Relaxed crystal structures

AgCoF4 (Cmmm), relaxed in r2SCAN+U:
{"group": "Cmmm", "cell": {"a": 7.32, "b": 7.335, "c": 3.09}, "sites": [["Ag", "2a", 0, 0, 0], ["Co", "2c", 0.5, 0, 0.5], ["F", "4h", 0.2501, 0, 0.5], ["F", "4i", 0, 0.3268, 0]]}

Cs2CoPdF6 (P4/mmm), relaxed in r2SCAN+U:
{"group": "P4/mmm", "cell": {"a": 4.313, "c": 8.566}, "sites": [["Co", "1a", 0, 0, 0], ["Pd", "1b", 0, 0, 0.5], ["Cs", "2h", 0.5, 0.5, 0.2475], ["F", "2f", 0, 0.5, 0], ["F", "2e", 0, 0.5, 0.5], ["F", "2g", 0, 0, 0.2377]]}

TlCoF3 (Pm-3m), relaxed in r2SCAN+U:
{"group": "Pm-3m", "cell": {"a": 4.136}, "sites": [["Tl", "1a", 0, 0, 0], ["Co", "1b", 0.5, 0.5, 0.5], ["F", "3c", 0, 0.5, 0.5]]}
